Relaxed structures from a DFT study of these cases:
- a 2-atom Rh cluster on bare rutile TiO2(110)
- a single Rh adatom on bare rutile TiO2(110)
- a 3-atom Rh cluster on bare rutile TiO2(110)
- a 4-atom Rh cluster on bare rutile TiO2(110)
- a 5-atom Rh cluster on bare rutile TiO2(110)
- a 6-atom Rh cluster on bare rutile TiO2(110)

They can include metastable forms and reference structures, such as a clean host or a free molecule. Learned potentials proposed many of the starting structures, and made any amorphous part.

A slab (H12O78RhTi36, net moment 1 μB), relaxed in r2SCAN+rVV10 with the first 54 atoms held:
127
Lattice="10.9719 0 0 3.3121 10.4601 0 0 0 28.6" pbc="T T F"
H 0.693 0.504 2
H 3.074 2.247 2
H 5.455 3.991 2
H 7.836 5.734 2
H 10.216 7.477 2
H 12.597 9.221 2
H 6.2 1.511 2.433
O 2.484 1.582 2.391
O 4.865 3.325 2.391
H 8.581 3.255 2.433
H 10.962 4.998 2.433
O 7.245 5.068 2.391
H 2.371 6.741 2.433
O 9.626 6.812 2.391
H 4.751 8.485 2.433
O 12.007 8.555 2.391
H 7.132 10.228 2.433
O 3.415 10.298 2.391
O 6.676 0.872 3.001
O 9.057 2.615 3.001
O 11.438 4.358 3.001
O 2.846 6.102 3.001
O 5.227 7.845 3.001
O 7.608 9.588 3.001
Ti 0 0 4.27
Ti 5.486 0 4.27
O 9.032 0.152 4.27
O 4.321 1.591 4.27
Ti 2.381 1.743 4.27
Ti 7.867 1.743 4.27
O 11.413 1.895 4.27
O 6.701 3.335 4.27
Ti 4.761 3.487 4.27
Ti 10.247 3.487 4.27
O 2.821 3.639 4.27
O 9.082 5.078 4.27
Ti 1.656 5.23 4.27
Ti 7.142 5.23 4.27
O 5.202 5.382 4.27
O 11.463 6.822 4.27
Ti 4.037 6.973 4.27
Ti 9.523 6.973 4.27
O 7.583 7.125 4.27
O 2.871 8.565 4.27
Ti 6.417 8.717 4.27
Ti 11.903 8.717 4.27
O 9.964 8.869 4.27
O 5.252 10.308 4.27
O 6.676 0.872 5.538
O 9.057 2.615 5.538
O 11.438 4.358 5.538
O 2.846 6.102 5.538
O 5.227 7.845 5.538
O 7.608 9.588 5.538
O 2.407 1.734 6.303
O 4.788 3.475 6.303
O 7.16 5.212 6.303
O 9.539 6.956 6.303
O 11.925 8.704 6.303
O 3.332 10.447 6.303
Ti 1.269 0.807 7.446
Ti 10.764 7.762 7.446
O 11.027 2.435 7.549
Ti 3.659 2.574 7.466
Ti 6.022 4.276 7.526
Ti 8.361 6.013 7.466
O 9.576 9.407 7.549
Ti 13.157 9.517 7.46
O 8.647 0.688 7.55
O 4.745 1.022 7.567
O 7.129 2.762 7.568
O 2.433 4.178 7.554
O 9.507 4.509 7.567
O 4.81 5.928 7.555
O 11.884 6.255 7.559
O 7.196 7.667 7.555
O 3.292 8.001 7.561
O 5.675 9.743 7.559
Ti 6.728 0.806 7.678
Ti 9.114 2.554 7.679
Ti 11.483 4.301 7.683
Ti 2.899 6.043 7.68
Ti 5.281 7.782 7.679
Ti 7.658 9.538 7.683
O 2.385 1.73 8.837
O 4.778 3.481 8.83
O 7.155 5.222 8.83
O 9.546 6.974 8.837
O 11.919 8.71 8.842
O 3.326 10.452 8.842
O 6.707 0.838 9.531
O 9.092 2.585 9.531
O 11.463 4.337 9.532
O 2.863 6.087 9.53
O 5.248 7.834 9.531
O 7.632 9.567 9.532
Ti 2.372 1.711 10.62
Ti 9.565 6.979 10.62
Ti 11.925 8.706 10.627
Ti 3.326 10.442 10.627
Ti 4.716 3.427 10.686
Ti 7.223 5.261 10.686
O 4.28 1.585 10.94
O 6.714 3.327 10.894
O 9.109 5.121 10.94
O 5.23 5.354 10.915
O 9.082 0.093 10.978
Ti 7.895 1.704 10.998
O 11.447 1.83 10.974
Ti 10.266 3.462 11.013
O 2.833 3.562 10.954
Ti 1.664 5.217 11.012
O 11.466 6.853 10.959
Ti 4.037 6.973 11
O 7.661 7.098 10.955
O 2.86 8.589 10.964
Ti 6.428 8.704 11.012
O 10.024 8.823 10.973
O 5.23 10.321 10.96
Ti 8.815 10.435 11.012
O 6.675 0.881 12.079
O 9.054 2.623 12.08
O 11.453 4.344 12.081
O 2.878 6.066 12.079
O 5.257 7.809 12.08
O 7.623 9.574 12.08
Rh 5.981 4.326 12.642

A slab (H12O78RhTi36, net moment 1 μB), relaxed in r2SCAN+rVV10 with the first 54 atoms held:
127
Lattice="10.9719 0 0 3.3121 10.4601 0 0 0 28.6" pbc="T T F"
H 0.693 0.504 2
H 3.074 2.247 2
H 5.455 3.991 2
H 7.836 5.734 2
H 10.216 7.477 2
H 12.597 9.221 2
H 6.2 1.511 2.433
O 2.484 1.582 2.391
O 4.865 3.325 2.391
H 8.581 3.255 2.433
H 10.962 4.998 2.433
O 7.245 5.068 2.391
H 2.371 6.741 2.433
O 9.626 6.812 2.391
H 4.751 8.485 2.433
O 12.007 8.555 2.391
H 7.132 10.228 2.433
O 3.415 10.298 2.391
O 6.676 0.872 3.001
O 9.057 2.615 3.001
O 11.438 4.358 3.001
O 2.846 6.102 3.001
O 5.227 7.845 3.001
O 7.608 9.588 3.001
Ti 0 0 4.27
Ti 5.486 0 4.27
O 9.032 0.152 4.27
O 4.321 1.591 4.27
Ti 2.381 1.743 4.27
Ti 7.867 1.743 4.27
O 11.413 1.895 4.27
O 6.701 3.335 4.27
Ti 4.761 3.487 4.27
Ti 10.247 3.487 4.27
O 2.821 3.639 4.27
O 9.082 5.078 4.27
Ti 1.656 5.23 4.27
Ti 7.142 5.23 4.27
O 5.202 5.382 4.27
O 11.463 6.822 4.27
Ti 4.037 6.973 4.27
Ti 9.523 6.973 4.27
O 7.583 7.125 4.27
O 2.871 8.565 4.27
Ti 6.417 8.717 4.27
Ti 11.903 8.717 4.27
O 9.964 8.869 4.27
O 5.252 10.308 4.27
O 6.676 0.872 5.538
O 9.057 2.615 5.538
O 11.438 4.358 5.538
O 2.846 6.102 5.538
O 5.227 7.845 5.538
O 7.608 9.588 5.538
O 2.407 1.725 6.31
O 4.779 3.454 6.301
O 7.173 5.209 6.299
O 9.551 6.948 6.307
O 11.929 8.691 6.298
O 3.357 10.444 6.301
Ti 5.981 4.282 7.429
Ti 13.175 9.546 7.426
O 8.645 0.693 7.522
Ti 1.289 0.834 7.529
Ti 3.595 2.525 7.534
O 2.429 4.183 7.548
O 4.814 5.924 7.529
Ti 8.384 6.035 7.466
O 7.197 7.658 7.533
Ti 10.774 7.789 7.465
O 9.583 9.402 7.527
Ti 6.727 0.818 7.641
O 4.758 1.021 7.574
O 11.023 2.439 7.551
O 7.124 2.763 7.571
O 9.505 4.508 7.576
O 11.888 6.253 7.577
O 3.296 7.996 7.572
O 5.676 9.73 7.575
Ti 9.105 2.561 7.678
Ti 11.486 4.304 7.684
Ti 2.891 6.049 7.677
Ti 5.275 7.788 7.661
Ti 7.657 9.53 7.673
O 10.942 0.011 8.82
O 2.414 1.721 8.847
O 4.769 3.53 8.82
O 7.157 5.23 8.84
O 9.538 6.965 8.846
O 11.912 8.711 8.838
O 6.74 0.799 9.516
O 9.09 2.568 9.537
O 11.474 4.314 9.544
O 2.891 6.058 9.538
O 5.278 7.789 9.527
O 7.669 9.519 9.511
Ti 4.769 3.527 10.614
Ti 7.169 5.215 10.628
Ti 9.559 6.931 10.636
Ti 11.929 8.689 10.625
Ti 14.269 10.444 10.61
O 4.46 1.649 10.775
Ti 2.381 1.653 10.828
O 5.169 10.232 10.815
O 6.707 3.372 10.941
O 2.851 8.571 10.934
Ti 8.91 10.423 10.924
O 9.053 0.072 10.987
Ti 7.898 1.75 11.004
O 11.441 1.804 11.026
Ti 10.282 3.464 11.016
O 2.902 3.584 11.029
O 9.083 5.093 10.958
Ti 1.694 5.19 11.016
O 5.282 5.355 10.99
O 11.459 6.831 10.956
Ti 4.045 6.954 11.008
O 7.654 7.083 11.005
Ti 6.418 8.657 10.965
O 10.004 8.791 11.005
O 6.685 0.857 12.064
O 9.073 2.6 12.084
O 11.467 4.328 12.089
O 2.868 6.091 12.085
O 5.245 7.846 12.072
O 7.517 9.735 12.064
Rh 3.647 1.24 12.689

A slab (H12O78RhTi36, net moment 1 μB), relaxed in PBEsol with the first 54 atoms held:
127
Lattice="10.9719 0 0 3.3121 10.4601 0 0 0 28.6" pbc="T T F"
H 0.693 0.504 2
H 3.074 2.247 2
H 5.455 3.991 2
H 7.836 5.734 2
H 10.216 7.477 2
H 12.597 9.221 2
H 6.2 1.511 2.433
O 2.484 1.582 2.391
O 4.865 3.325 2.391
H 8.581 3.255 2.433
H 10.962 4.998 2.433
O 7.245 5.068 2.391
H 2.371 6.741 2.433
O 9.626 6.812 2.391
H 4.751 8.485 2.433
O 12.007 8.555 2.391
H 7.132 10.228 2.433
O 3.415 10.298 2.391
O 6.676 0.872 3.001
O 9.057 2.615 3.001
O 11.438 4.358 3.001
O 2.846 6.102 3.001
O 5.227 7.845 3.001
O 7.608 9.588 3.001
Ti 0 0 4.27
Ti 5.486 0 4.27
O 9.032 0.152 4.27
O 4.321 1.591 4.27
Ti 2.381 1.743 4.27
Ti 7.867 1.743 4.27
O 11.413 1.895 4.27
O 6.701 3.335 4.27
Ti 4.761 3.487 4.27
Ti 10.247 3.487 4.27
O 2.821 3.639 4.27
O 9.082 5.078 4.27
Ti 1.656 5.23 4.27
Ti 7.142 5.23 4.27
O 5.202 5.382 4.27
O 11.463 6.822 4.27
Ti 4.037 6.973 4.27
Ti 9.523 6.973 4.27
O 7.583 7.125 4.27
O 2.871 8.565 4.27
Ti 6.417 8.717 4.27
Ti 11.903 8.717 4.27
O 9.964 8.869 4.27
O 5.252 10.308 4.27
O 6.676 0.872 5.538
O 9.057 2.615 5.538
O 11.438 4.358 5.538
O 2.846 6.102 5.538
O 5.227 7.845 5.538
O 7.608 9.588 5.538
O 2.412 1.724 6.315
O 4.78 3.45 6.303
O 7.174 5.208 6.302
O 9.554 6.947 6.311
O 11.931 8.69 6.302
O 3.359 10.443 6.303
Ti 5.991 4.267 7.431
Ti 13.187 9.534 7.428
O 8.648 0.694 7.517
Ti 1.299 0.823 7.526
O 11.023 2.439 7.547
Ti 3.61 2.513 7.538
O 2.429 4.182 7.546
O 4.816 5.927 7.524
Ti 8.394 6.022 7.466
O 7.197 7.658 7.531
Ti 10.787 7.774 7.467
O 9.582 9.401 7.524
Ti 6.738 0.803 7.644
O 4.763 1.02 7.582
O 7.125 2.759 7.574
O 9.509 4.505 7.575
O 11.892 6.249 7.578
O 3.299 7.992 7.575
O 5.678 9.727 7.576
Ti 9.112 2.551 7.678
Ti 11.495 4.292 7.686
Ti 2.903 6.036 7.68
Ti 5.283 7.779 7.659
Ti 7.667 9.518 7.677
O 10.942 0.014 8.821
O 2.412 1.718 8.847
O 4.763 3.546 8.819
O 7.161 5.229 8.841
O 9.542 6.962 8.847
O 11.912 8.711 8.839
O 6.755 0.781 9.517
O 9.096 2.561 9.536
O 11.483 4.305 9.546
O 2.9 6.04 9.54
O 5.283 7.785 9.528
O 7.668 9.514 9.514
Ti 4.766 3.545 10.619
Ti 7.177 5.209 10.627
Ti 9.567 6.924 10.638
Ti 11.932 8.688 10.626
Ti 14.269 10.445 10.612
O 4.482 1.653 10.716
Ti 2.392 1.633 10.811
O 5.165 10.219 10.823
O 6.709 3.37 10.943
O 2.853 8.566 10.932
Ti 8.916 10.418 10.923
O 9.056 0.066 10.998
Ti 7.901 1.749 11
O 11.457 1.8 11.031
Ti 10.289 3.459 11.015
O 9.09 5.089 10.96
Ti 1.7 5.181 11.02
O 5.294 5.36 10.995
O 11.465 6.829 10.96
Ti 4.044 6.954 11.006
O 7.661 7.078 11.01
Ti 6.419 8.639 10.96
O 10.004 8.788 11.01
O 2.904 3.567 11.06
O 6.688 0.859 12.06
O 9.079 2.596 12.078
O 11.464 4.329 12.087
O 2.872 6.087 12.083
O 5.245 7.837 12.07
O 7.516 9.717 12.077
Rh 3.756 1.213 12.602

A slab (H12O78RhTi36, net moment 1 μB), relaxed in rev-vdW-DF2 with the first 54 atoms held:
127
Lattice="10.9719 0 0 3.3121 10.4601 0 0 0 28.6" pbc="T T F"
H 0.693 0.504 2
H 3.074 2.247 2
H 5.455 3.991 2
H 7.836 5.734 2
H 10.216 7.477 2
H 12.597 9.221 2
H 6.2 1.511 2.433
O 2.484 1.582 2.391
O 4.865 3.325 2.391
H 8.581 3.255 2.433
H 10.962 4.998 2.433
O 7.245 5.068 2.391
H 2.371 6.741 2.433
O 9.626 6.812 2.391
H 4.751 8.485 2.433
O 12.007 8.555 2.391
H 7.132 10.228 2.433
O 3.415 10.298 2.391
O 6.676 0.872 3.001
O 9.057 2.615 3.001
O 11.438 4.358 3.001
O 2.846 6.102 3.001
O 5.227 7.845 3.001
O 7.608 9.588 3.001
Ti 0 0 4.27
Ti 5.486 0 4.27
O 9.032 0.152 4.27
O 4.321 1.591 4.27
Ti 2.381 1.743 4.27
Ti 7.867 1.743 4.27
O 11.413 1.895 4.27
O 6.701 3.335 4.27
Ti 4.761 3.487 4.27
Ti 10.247 3.487 4.27
O 2.821 3.639 4.27
O 9.082 5.078 4.27
Ti 1.656 5.23 4.27
Ti 7.142 5.23 4.27
O 5.202 5.382 4.27
O 11.463 6.822 4.27
Ti 4.037 6.973 4.27
Ti 9.523 6.973 4.27
O 7.583 7.125 4.27
O 2.871 8.565 4.27
Ti 6.417 8.717 4.27
Ti 11.903 8.717 4.27
O 9.964 8.869 4.27
O 5.252 10.308 4.27
O 6.676 0.872 5.538
O 9.057 2.615 5.538
O 11.438 4.358 5.538
O 2.846 6.102 5.538
O 5.227 7.845 5.538
O 7.608 9.588 5.538
O 2.407 1.726 6.33
O 4.777 3.455 6.32
O 7.173 5.208 6.317
O 9.552 6.948 6.326
O 11.929 8.69 6.316
O 3.359 10.447 6.32
Ti 13.162 9.567 7.447
O 8.645 0.693 7.544
Ti 5.966 4.301 7.452
Ti 8.369 6.055 7.489
Ti 10.76 7.809 7.488
O 9.583 9.402 7.549
Ti 1.275 0.856 7.555
O 4.758 1.022 7.601
O 11.023 2.438 7.574
Ti 3.581 2.546 7.56
O 7.125 2.763 7.6
O 2.431 4.182 7.573
O 9.506 4.508 7.604
O 4.815 5.923 7.551
O 11.888 6.252 7.606
O 7.198 7.658 7.555
O 3.296 7.996 7.602
O 5.675 9.73 7.605
Ti 6.716 0.834 7.676
Ti 9.094 2.576 7.714
Ti 11.476 4.318 7.722
Ti 2.88 6.064 7.715
Ti 5.263 7.803 7.697
Ti 7.646 9.545 7.709
O 10.938 0.015 8.857
O 2.413 1.725 8.888
O 4.768 3.53 8.862
O 7.156 5.233 8.88
O 9.538 6.966 8.886
O 11.91 8.713 8.877
O 6.739 0.796 9.559
O 9.094 2.566 9.581
O 11.477 4.311 9.59
O 2.895 6.052 9.584
O 5.281 7.781 9.57
O 7.672 9.519 9.555
Ti 4.769 3.532 10.664
Ti 7.172 5.213 10.674
Ti 9.564 6.925 10.683
Ti 11.931 8.686 10.67
Ti 14.269 10.443 10.654
O 4.464 1.645 10.831
Ti 2.384 1.645 10.874
O 5.172 10.223 10.852
O 9.051 0.071 11.041
O 6.709 3.367 10.992
O 9.087 5.086 11.011
O 11.465 6.825 11.007
O 2.855 8.568 10.986
Ti 6.422 8.652 11.02
Ti 8.916 10.418 10.983
Ti 7.902 1.748 11.061
O 11.444 1.803 11.085
Ti 10.286 3.461 11.077
O 2.899 3.578 11.089
Ti 1.697 5.186 11.078
O 5.286 5.358 11.055
Ti 4.047 6.953 11.069
O 7.658 7.084 11.065
O 10.003 8.787 11.067
O 6.693 0.851 12.13
O 5.245 7.85 12.14
O 7.511 9.74 12.137
O 9.075 2.599 12.153
O 11.466 4.329 12.159
O 2.87 6.09 12.156
Rh 3.671 1.236 12.744

A slab (H12O78Rh2Ti36), relaxed in r2SCAN+rVV10 with the first 54 atoms held:
128
Lattice="10.9719 0 0 3.3121 10.4601 0 0 0 28.6" pbc="T T F"
H 0.693 0.504 2
H 3.074 2.247 2
H 5.455 3.991 2
H 7.836 5.734 2
H 10.216 7.477 2
H 12.597 9.221 2
H 6.2 1.511 2.433
O 2.484 1.582 2.391
O 4.865 3.325 2.391
H 8.581 3.255 2.433
H 10.962 4.998 2.433
O 7.245 5.068 2.391
H 2.371 6.741 2.433
O 9.626 6.812 2.391
H 4.751 8.485 2.433
O 12.007 8.555 2.391
H 7.132 10.228 2.433
O 3.415 10.298 2.391
O 6.676 0.872 3.001
O 9.057 2.615 3.001
O 11.438 4.358 3.001
O 2.846 6.102 3.001
O 5.227 7.845 3.001
O 7.608 9.588 3.001
Ti 0 0 4.27
Ti 5.486 0 4.27
O 9.032 0.152 4.27
O 4.321 1.591 4.27
Ti 2.381 1.743 4.27
Ti 7.867 1.743 4.27
O 11.413 1.895 4.27
O 6.701 3.335 4.27
Ti 4.761 3.487 4.27
Ti 10.247 3.487 4.27
O 2.821 3.639 4.27
O 9.082 5.078 4.27
Ti 1.656 5.23 4.27
Ti 7.142 5.23 4.27
O 5.202 5.382 4.27
O 11.463 6.822 4.27
Ti 4.037 6.973 4.27
Ti 9.523 6.973 4.27
O 7.583 7.125 4.27
O 2.871 8.565 4.27
Ti 6.417 8.717 4.27
Ti 11.903 8.717 4.27
O 9.964 8.869 4.27
O 5.252 10.308 4.27
O 6.676 0.872 5.538
O 9.057 2.615 5.538
O 11.438 4.358 5.538
O 2.846 6.102 5.538
O 5.227 7.845 5.538
O 7.608 9.588 5.538
O 2.388 1.721 6.295
O 4.781 3.477 6.297
O 7.162 5.217 6.297
O 9.557 6.972 6.294
O 11.944 8.716 6.314
O 3.312 10.437 6.315
Ti 3.57 2.572 7.427
Ti 8.392 6.1 7.427
Ti 1.16 0.802 7.48
O 4.732 1.028 7.546
O 7.118 2.777 7.545
O 2.426 4.181 7.531
Ti 5.977 4.341 7.453
O 9.506 4.518 7.541
O 4.815 5.919 7.532
O 7.201 7.669 7.534
Ti 10.795 7.88 7.48
O 9.566 9.419 7.549
O 8.636 0.71 7.574
O 11.016 2.445 7.552
Ti 9.083 2.601 7.642
Ti 2.862 6.081 7.642
O 11.891 6.252 7.566
O 3.298 7.988 7.587
Ti 13.124 9.565 7.626
O 5.68 9.737 7.562
Ti 6.697 0.863 7.664
Ti 11.463 4.341 7.672
Ti 5.258 7.818 7.665
Ti 7.629 9.571 7.654
O 2.404 1.772 8.823
O 4.776 3.484 8.84
O 7.157 5.22 8.84
O 9.528 6.933 8.823
O 11.887 8.713 8.848
O 3.36 10.45 8.849
O 6.651 0.9 9.519
O 9.056 2.65 9.52
O 11.457 4.343 9.541
O 2.887 6.037 9.521
O 5.291 7.784 9.52
O 7.628 9.573 9.53
Ti 2.425 1.754 10.602
Ti 4.77 3.478 10.619
Ti 7.168 5.217 10.619
Ti 9.514 6.94 10.602
Ti 0.098 0.041 10.808
O 9.092 0.195 10.757
O 2.848 8.499 10.754
Ti 11.841 8.654 10.808
Ti 7.873 1.82 10.918
Ti 4.067 6.873 10.92
O 9.902 8.772 10.865
O 5.35 10.38 10.857
O 4.343 1.633 10.976
O 11.515 1.887 10.993
O 6.679 3.364 10.987
Ti 10.273 3.488 11.005
O 2.893 3.608 10.983
O 9.046 5.084 10.974
Ti 1.666 5.205 11.006
O 5.261 5.329 10.996
O 11.397 6.806 10.984
O 7.596 7.06 10.984
Ti 6.456 8.705 10.977
Ti 8.796 10.448 10.976
O 6.789 0.752 12.076
O 9.078 2.582 12.059
O 11.454 4.348 12.088
O 2.858 6.113 12.06
O 5.149 7.943 12.076
O 7.624 9.579 12.068
Rh 3.273 8.999 12.604
Rh 11.975 10.155 12.605

A slab (H12O78Rh2Ti36), relaxed in PBEsol with the first 54 atoms held:
128
Lattice="10.9719 0 0 3.3121 10.4601 0 0 0 28.6" pbc="T T F"
H 0.693 0.504 2
H 3.074 2.247 2
H 5.455 3.991 2
H 7.836 5.734 2
H 10.216 7.477 2
H 12.597 9.221 2
H 6.2 1.511 2.433
O 2.484 1.582 2.391
O 4.865 3.325 2.391
H 8.581 3.255 2.433
H 10.962 4.998 2.433
O 7.245 5.068 2.391
H 2.371 6.741 2.433
O 9.626 6.812 2.391
H 4.751 8.485 2.433
O 12.007 8.555 2.391
H 7.132 10.228 2.433
O 3.415 10.298 2.391
O 6.676 0.872 3.001
O 9.057 2.615 3.001
O 11.438 4.358 3.001
O 2.846 6.102 3.001
O 5.227 7.845 3.001
O 7.608 9.588 3.001
Ti 0 0 4.27
Ti 5.486 0 4.27
O 9.032 0.152 4.27
O 4.321 1.591 4.27
Ti 2.381 1.743 4.27
Ti 7.867 1.743 4.27
O 11.413 1.895 4.27
O 6.701 3.335 4.27
Ti 4.761 3.487 4.27
Ti 10.247 3.487 4.27
O 2.821 3.639 4.27
O 9.082 5.078 4.27
Ti 1.656 5.23 4.27
Ti 7.142 5.23 4.27
O 5.202 5.382 4.27
O 11.463 6.822 4.27
Ti 4.037 6.973 4.27
Ti 9.523 6.973 4.27
O 7.583 7.125 4.27
O 2.871 8.565 4.27
Ti 6.417 8.717 4.27
Ti 11.903 8.717 4.27
O 9.964 8.869 4.27
O 5.252 10.308 4.27
O 6.676 0.872 5.538
O 9.057 2.615 5.538
O 11.438 4.358 5.538
O 2.846 6.102 5.538
O 5.227 7.845 5.538
O 7.608 9.588 5.538
O 2.39 1.721 6.298
O 4.782 3.478 6.302
O 7.162 5.217 6.302
O 9.557 6.972 6.297
O 11.95 8.718 6.316
O 3.312 10.433 6.317
Ti 3.587 2.552 7.429
Ti 8.408 6.081 7.429
Ti 1.175 0.785 7.478
O 4.734 1.026 7.546
O 11.017 2.447 7.549
O 7.12 2.775 7.544
O 2.426 4.181 7.53
Ti 5.995 4.319 7.458
O 9.508 4.516 7.541
O 4.815 5.921 7.532
O 7.202 7.671 7.534
Ti 10.812 7.861 7.477
O 8.636 0.71 7.578
Ti 9.096 2.584 7.644
Ti 2.877 6.062 7.644
O 11.892 6.25 7.563
O 3.3 7.988 7.594
O 9.566 9.419 7.55
Ti 13.141 9.546 7.629
O 5.683 9.736 7.564
Ti 6.706 0.846 7.67
Ti 11.473 4.33 7.669
Ti 5.268 7.802 7.67
Ti 7.639 9.553 7.656
O 2.407 1.772 8.826
O 4.778 3.484 8.844
O 7.157 5.219 8.844
O 9.526 6.934 8.826
O 11.883 8.706 8.845
O 3.367 10.456 8.846
O 6.645 0.901 9.521
O 9.057 2.652 9.518
O 11.459 4.34 9.539
O 2.891 6.03 9.52
O 5.301 7.779 9.523
O 7.63 9.571 9.536
Ti 2.426 1.755 10.605
Ti 4.773 3.478 10.624
Ti 7.167 5.217 10.624
Ti 9.515 6.94 10.605
O 9.095 0.192 10.712
O 2.848 8.499 10.708
Ti 0.1 0.046 10.801
Ti 11.842 8.648 10.799
Ti 7.878 1.82 10.92
Ti 4.066 6.873 10.922
O 9.904 8.768 10.878
O 5.352 10.384 10.868
O 4.348 1.634 10.99
O 11.519 1.889 10.993
O 6.68 3.363 11
Ti 10.275 3.493 10.998
O 2.898 3.607 10.993
O 9.044 5.084 10.984
Ti 1.669 5.201 10.999
O 5.262 5.328 11.01
O 11.396 6.802 10.983
O 7.595 7.058 10.999
Ti 6.46 8.704 10.978
Ti 8.796 10.45 10.977
O 6.809 0.73 12.082
O 9.086 2.581 12.055
O 11.455 4.348 12.081
O 2.854 6.114 12.057
O 5.133 7.964 12.083
O 7.626 9.578 12.068
Rh 3.256 8.95 12.555
Rh 11.998 10.201 12.557

A slab (H12O78Rh2Ti36), relaxed in rev-vdW-DF2 with the first 54 atoms held:
128
Lattice="10.9719 0 0 3.3121 10.4601 0 0 0 28.6" pbc="T T F"
H 0.693 0.504 2
H 3.074 2.247 2
H 5.455 3.991 2
H 7.836 5.734 2
H 10.216 7.477 2
H 12.597 9.221 2
H 6.2 1.511 2.433
O 2.484 1.582 2.391
O 4.865 3.325 2.391
H 8.581 3.255 2.433
H 10.962 4.998 2.433
O 7.245 5.068 2.391
H 2.371 6.741 2.433
O 9.626 6.812 2.391
H 4.751 8.485 2.433
O 12.007 8.555 2.391
H 7.132 10.228 2.433
O 3.415 10.298 2.391
O 6.676 0.872 3.001
O 9.057 2.615 3.001
O 11.438 4.358 3.001
O 2.846 6.102 3.001
O 5.227 7.845 3.001
O 7.608 9.588 3.001
Ti 0 0 4.27
Ti 5.486 0 4.27
O 9.032 0.152 4.27
O 4.321 1.591 4.27
Ti 2.381 1.743 4.27
Ti 7.867 1.743 4.27
O 11.413 1.895 4.27
O 6.701 3.335 4.27
Ti 4.761 3.487 4.27
Ti 10.247 3.487 4.27
O 2.821 3.639 4.27
O 9.082 5.078 4.27
Ti 1.656 5.23 4.27
Ti 7.142 5.23 4.27
O 5.202 5.382 4.27
O 11.463 6.822 4.27
Ti 4.037 6.973 4.27
Ti 9.523 6.973 4.27
O 7.583 7.125 4.27
O 2.871 8.565 4.27
Ti 6.417 8.717 4.27
Ti 11.903 8.717 4.27
O 9.964 8.869 4.27
O 5.252 10.308 4.27
O 6.676 0.872 5.538
O 9.057 2.615 5.538
O 11.438 4.358 5.538
O 2.846 6.102 5.538
O 5.227 7.845 5.538
O 7.608 9.588 5.538
O 2.387 1.72 6.313
O 4.783 3.476 6.315
O 7.163 5.216 6.314
O 9.559 6.973 6.312
O 11.946 8.717 6.333
O 3.311 10.438 6.333
Ti 3.559 2.588 7.447
Ti 8.38 6.118 7.447
Ti 1.149 0.817 7.503
Ti 5.968 4.355 7.479
Ti 10.789 7.889 7.503
O 8.636 0.709 7.597
O 4.733 1.028 7.572
O 11.017 2.446 7.577
O 7.12 2.777 7.569
O 2.428 4.182 7.554
O 9.507 4.516 7.568
O 4.814 5.92 7.555
O 11.889 6.253 7.591
O 7.2 7.669 7.558
O 3.298 7.989 7.61
O 9.566 9.419 7.575
Ti 13.111 9.583 7.649
O 5.68 9.739 7.588
Ti 6.685 0.871 7.699
Ti 9.072 2.612 7.674
Ti 11.451 4.35 7.706
Ti 2.857 6.09 7.674
Ti 5.245 7.832 7.699
Ti 7.622 9.58 7.688
O 2.405 1.774 8.86
O 4.778 3.486 8.878
O 7.155 5.219 8.878
O 9.528 6.931 8.86
O 11.887 8.715 8.889
O 3.359 10.45 8.889
O 6.653 0.9 9.562
O 9.055 2.646 9.563
O 11.456 4.344 9.582
O 2.886 6.043 9.562
O 5.287 7.787 9.561
O 7.626 9.573 9.572
Ti 2.423 1.76 10.645
Ti 9.516 6.936 10.645
Ti 4.772 3.481 10.665
Ti 7.167 5.215 10.665
O 9.093 0.193 10.817
O 2.846 8.501 10.813
Ti 0.11 0.035 10.851
Ti 11.831 8.659 10.85
O 9.898 8.774 10.915
O 5.353 10.379 10.907
O 4.344 1.634 11.034
Ti 7.875 1.818 10.979
O 11.513 1.887 11.045
O 6.679 3.362 11.047
O 2.892 3.611 11.037
O 9.047 5.081 11.029
O 11.399 6.806 11.037
Ti 4.064 6.875 10.978
O 7.596 7.059 11.04
Ti 6.462 8.699 11.033
Ti 8.791 10.455 11.032
Ti 10.273 3.488 11.061
Ti 1.667 5.205 11.061
O 5.261 5.33 11.054
O 6.787 0.749 12.145
O 9.079 2.587 12.127
O 2.859 6.108 12.126
O 5.151 7.946 12.144
O 7.624 9.578 12.136
O 11.454 4.348 12.154
Rh 3.271 8.989 12.674
Rh 11.981 10.163 12.677
